Relaxed surfaces of Bi2Pb3Te6 (C2/m)

Miller indices refer to the conventional cell with roughly a = 7.8 Å, b = 13.5 Å, c = 7.8 Å, beta = 109.5°. A slab's termination, or an adsorbate's site, needn't be the most stable one. Unless it was free, the lattice is the bulk crystal's, which may come from another functional.

A (10-1) slab (8 Bi, 12 Pb and 24 Te atoms), relaxed in r2SCAN+rVV10:
44
Lattice="9.0107 0 0 0 13.5334 0 0 0 24.1211" pbc="T T F"
Te 6.874 0 6.97
Te 2.177 0 7.189
Te 2.227 4.47 7.197
Te 2.227 9.063 7.197
Te 6.843 4.52 7.309
Te 6.843 9.013 7.309
Pb 4.51 2.386 7.416
Pb 4.335 6.767 7.444
Pb 4.51 11.147 7.416
Bi 8.928 2.109 7.489
Bi 8.928 11.424 7.489
Pb 2.223 4.339 10.226
Pb 2.223 9.194 10.226
Bi 6.79 4.591 10.259
Bi 6.79 8.942 10.259
Pb 2.366 0 10.415
Te 8.891 2.171 10.42
Te 8.891 11.362 10.42
Te 4.579 2.262 10.472
Te 4.549 6.767 10.478
Te 8.942 6.767 10.491
Te 4.579 11.272 10.472
Te 2.266 0 13.63
Te 6.659 0 13.643
Te 6.63 4.505 13.649
Te 6.63 9.028 13.649
Te 2.318 4.596 13.701
Pb 8.843 6.767 13.706
Te 2.318 8.938 13.701
Bi 4.419 2.175 13.862
Pb 8.985 2.427 13.895
Pb 8.985 11.106 13.895
Bi 4.419 11.358 13.862
Bi 2.281 4.657 16.632
Bi 2.281 8.876 16.632
Pb 6.874 0 16.677
Pb 6.699 4.381 16.706
Pb 6.699 9.153 16.706
Te 4.366 2.246 16.812
Te 4.366 11.287 16.812
Te 8.982 2.297 16.924
Te 0.021 6.767 16.932
Te 8.982 11.237 16.924
Te 4.335 6.767 17.151

A (110) slab (4 Bi, 6 Pb and 12 Te atoms), relaxed in r2SCAN+rVV10:
22
Lattice="7.7843 0 0 -1.3057 7.7069 0 0 0 26.3769" pbc="T T F"
Te -0.059 4.605 7.254
Pb 1.173 7.318 7.949
Te 3.978 2.652 8.345
Bi 5.403 5.226 8.951
Te -0.05 0.674 9.32
Pb 1.287 3.512 9.829
Te 2.594 6.459 10.482
Bi 5.047 1.599 11.002
Te 6.38 4.413 11.578
Pb -0.009 7.461 11.977
Te 2.668 2.491 12.681
Te 6.372 0.397 13.695
Pb -0.041 3.133 14.4
Te 1.354 6.182 14.799
Bi 3.993 1.289 15.375
Te 5.141 4.135 15.895
Pb 6.448 7.082 16.547
Te 1.306 2.213 17.057
Bi 2.331 5.368 17.426
Te 5.062 0.235 18.032
Pb 6.561 3.277 18.428
Te 0.009 5.989 19.123

A (11-1) slab (8 Bi, 12 Pb and 24 Te atoms), relaxed in r2SCAN+rVV10:
44
Lattice="9.0107 0 0 -4.4689 14.9591 0 0 0 25.9925" pbc="T T F"
Pb 6.842 1.243 7.55
Te 4.602 14.27 8.139
Te 2.355 6.799 8.164
Te 6.735 6.819 8.192
Te 0.032 14.379 8.234
Pb 0.067 5 9.186
Bi 4.498 5.027 9.239
Pb 2.331 12.425 9.227
Bi -2.143 12.114 9.47
Te -0.01 10.064 9.676
Te 2.345 2.683 10.074
Te 4.651 10.193 10.064
Te 6.773 2.664 10.175
Bi -2.083 8.19 10.806
Bi 4.508 0.762 10.937
Pb 0.078 0.492 10.979
Pb 2.261 7.982 10.986
Te -0.028 6.123 12.027
Te 4.649 6.089 11.959
Te -2.036 13.477 12.035
Te 2.25 13.556 12.048
Pb 2.363 4.038 12.942
Pb 4.522 11.589 13.051
Te 4.635 2.071 13.945
Te -0.089 2.15 13.957
Te -2.097 9.504 13.966
Te 2.237 9.537 14.034
Pb 2.266 0.175 15.014
Pb 4.625 7.645 15.006
Bi 2.378 14.865 15.055
Bi -0.043 7.437 15.186
Te 0.112 12.963 15.818
Te 2.235 5.433 15.928
Te 4.54 12.943 15.918
Te 6.896 5.562 16.317
Bi 0.018 3.513 16.523
Pb 4.554 3.201 16.766
Pb -2.193 10.626 16.807
Bi 2.388 10.6 16.753
Te 6.853 1.248 17.759
Te 0.151 8.807 17.8
Te 4.53 8.828 17.828
Te 2.283 1.357 17.853
Pb 0.044 14.384 18.442

A (20-1) slab (6 Bi, 9 Pb and 18 Te atoms), relaxed in r2SCAN+rVV10 with the first 14 atoms held:
33
Lattice="10.0682 0 0 -0.9727 10.0211 0 0 0 26.0176" pbc="T T F"
Te 2.45 0.811 11.084
Te 5.479 4.165 11.082
Te 8.525 7.504 11.084
Bi 2.583 3.873 12.059
Bi 5.49 7.076 12.059
Te 6.595 0.117 13.034
Te 9.616 3.446 13.034
Te 2.593 6.785 13.036
Pb 6.541 3.202 13.985
Pb -0.601 6.425 13.985
Pb 2.642 9.999 13.985
Te 3.466 2.957 14.936
Te 6.487 6.286 14.936
Te -0.552 9.64 14.933
Te 0.533 8.655 7.271
Bi 1.481 1.397 8.391
Bi 7.848 8.412 8.391
Te 8.673 1.267 8.888
Te 1.583 4.615 9.238
Te 4.655 8 9.238
Pb 1.691 7.604 10.126
Pb 5.537 0.869 10.319
Pb 8.765 4.426 10.319
Bi 0.44 2.572 16.153
Bi 6.578 9.334 16.153
Te 0.45 5.606 16.792
Te 3.56 9.032 16.792
Te 7.588 2.251 16.908
Pb 4.292 1.866 17.687
Pb 7.653 5.569 17.687
Pb 0.316 8.852 17.73
Te 1.421 1.76 18.783
Te 7.481 8.437 18.783
